Relaxed structures: Fr3As

One point defect at a time was put into Fr3As: O interstitial; H interstitial. The perfect cell has 24 atoms. Its lattice was held, and the atoms relaxed.

Fr3As (P63/mmc), relaxed in r2SCAN+D4:
{"group": "P6_3/mmc", "cell": {"a": 6.452, "c": 11.483}, "sites": [["As", "2d", "1/3", "2/3", 0.75], ["Fr", "2b", 0, 0, 0.25], ["Fr", "4f", "1/3", "2/3", 0.079]]}

A neutral O interstitial in Fr3As (P63/mmc), 24-atom cell, relaxed in r2SCAN:
{"group": "C2", "cell": {"a": 11.255, "b": 19.495, "c": 11.558, "beta": 90.0}, "sites": [["As", "4c", 0.1533, 0.1629, 0.2433], ["As", "4c", 0.1658, 0.4992, 0.2567], ["As", "4c", 0.184, 0.845, 0.2228], ["Fr", "4c", 0.0031, 0.674, 0.7293], ["Fr", "4c", 0.0037, 0.9995, 0.7371], ["Fr", "4c", 0.0076, 0.3314, 0.2616], ["Fr", "4c", 0.1557, 0.5, 0.5871], ["Fr", "4c", 0.1586, 0.8197, 0.55], ["Fr", "4c", 0.1612, 0.835, 0.9036], ["Fr", "4c", 0.1682, 0.5046, 0.9288], ["Fr", "4c", 0.1702, 0.1727, 0.9166], ["Fr", "4c", 0.1947, 0.1589, 0.5686], ["O", "2b", 0, 0.7124, 0.5]]}

A neutral O interstitial in Fr3As (P63/mmc), 24-atom cell, relaxed in PBEsol:
{"group": "C2", "cell": {"a": 10.996, "b": 19.046, "c": 11.34, "beta": 90.0}, "sites": [["As", "4c", 0.1541, 0.1634, 0.2439], ["As", "4c", 0.1651, 0.4997, 0.2541], ["As", "4c", 0.1821, 0.8441, 0.2259], ["Fr", "4c", 0.0031, 0.6731, 0.731], ["Fr", "4c", 0.0039, 0.9996, 0.7386], ["Fr", "4c", 0.0067, 0.3318, 0.2606], ["Fr", "4c", 0.158, 0.4997, 0.5839], ["Fr", "4c", 0.1584, 0.82, 0.5535], ["Fr", "4c", 0.162, 0.8351, 0.9055], ["Fr", "4c", 0.1672, 0.5045, 0.9262], ["Fr", "4c", 0.1705, 0.1721, 0.9173], ["Fr", "4c", 0.1921, 0.1602, 0.5699], ["O", "2b", 0, 0.7114, 0.5]]}

A neutral O interstitial in Fr3As (P63/mmc), 24-atom cell, relaxed in r2SCAN+D4:
{"group": "C2", "cell": {"a": 11.176, "b": 19.357, "c": 11.483, "beta": 90.0}, "sites": [["As", "4c", 0.1534, 0.1632, 0.2436], ["As", "4c", 0.1657, 0.4993, 0.2552], ["As", "4c", 0.1831, 0.8445, 0.2244], ["Fr", "4c", 0.003, 0.6735, 0.7308], ["Fr", "4c", 0.0039, 0.9995, 0.7377], ["Fr", "4c", 0.0072, 0.3317, 0.2612], ["Fr", "4c", 0.1569, 0.5003, 0.5854], ["Fr", "4c", 0.1584, 0.8199, 0.5521], ["Fr", "4c", 0.1617, 0.8349, 0.9044], ["Fr", "4c", 0.1675, 0.5046, 0.9273], ["Fr", "4c", 0.1704, 0.1722, 0.9167], ["Fr", "4c", 0.1933, 0.1598, 0.5695], ["O", "2b", 0, 0.7112, 0.5]]}

A neutral H interstitial in Fr3As (P63/mmc), 24-atom cell, relaxed in r2SCAN:
{"group": "C2", "cell": {"a": 11.255, "b": 19.495, "c": 11.558, "beta": 90.0}, "sites": [["As", "4c", 0.1613, 0.1683, 0.2451], ["As", "4c", 0.1688, 0.4994, 0.247], ["As", "4c", 0.17, 0.8384, 0.2441], ["Fr", "4c", 0, 0.6689, 0.7599], ["Fr", "4c", 0.0004, 0.335, 0.2656], ["Fr", "4c", 0.0004, 0.0019, 0.7343], ["Fr", "4c", 0.1566, 0.511, 0.577], ["Fr", "4c", 0.1567, 0.825, 0.574], ["Fr", "4c", 0.1629, 0.1691, 0.9186], ["Fr", "4c", 0.1681, 0.8372, 0.9178], ["Fr", "4c", 0.169, 0.5002, 0.9202], ["Fr", "4c", 0.1872, 0.168, 0.5748], ["H", "2b", 0, 0.6734, 0.5]]}

A neutral H interstitial in Fr3As (P63/mmc), 24-atom cell, relaxed in PBEsol:
{"group": "C2", "cell": {"a": 10.996, "b": 19.046, "c": 11.34, "beta": 90.0}, "sites": [["As", "4c", 0.1621, 0.1682, 0.2453], ["As", "4c", 0.1681, 0.4998, 0.2474], ["As", "4c", 0.1697, 0.838, 0.2438], ["Fr", "4c", 0.0001, 0.6689, 0.7601], ["Fr", "4c", 0.0003, 0.3348, 0.265], ["Fr", "4c", 0.0003, 0.0018, 0.735], ["Fr", "4c", 0.1569, 0.825, 0.574], ["Fr", "4c", 0.157, 0.5103, 0.5775], ["Fr", "4c", 0.1631, 0.1693, 0.9187], ["Fr", "4c", 0.168, 0.8373, 0.9174], ["Fr", "4c", 0.169, 0.5002, 0.9203], ["Fr", "4c", 0.1866, 0.1677, 0.5751], ["H", "2b", 0, 0.6753, 0.5]]}

A neutral H interstitial in Fr3As (P63/mmc), 24-atom cell, relaxed in r2SCAN+D4:
{"group": "C2", "cell": {"a": 11.176, "b": 19.357, "c": 11.483, "beta": 90.0}, "sites": [["As", "4c", 0.1615, 0.1685, 0.2451], ["As", "4c", 0.169, 0.4993, 0.2469], ["As", "4c", 0.1696, 0.8382, 0.2445], ["Fr", "4c", 0, 0.6688, 0.2385], ["Fr", "4c", 0, 0.335, 0.267], ["Fr", "4c", 0.0001, 0.002, 0.733], ["Fr", "4c", 0.1562, 0.5115, 0.5772], ["Fr", "4c", 0.1568, 0.8253, 0.5749], ["Fr", "4c", 0.1626, 0.1691, 0.9185], ["Fr", "4c", 0.1683, 0.8373, 0.918], ["Fr", "4c", 0.1691, 0.5001, 0.92], ["Fr", "4c", 0.1871, 0.1681, 0.5752], ["H", "2b", 0, 0.6715, 0.5]]}
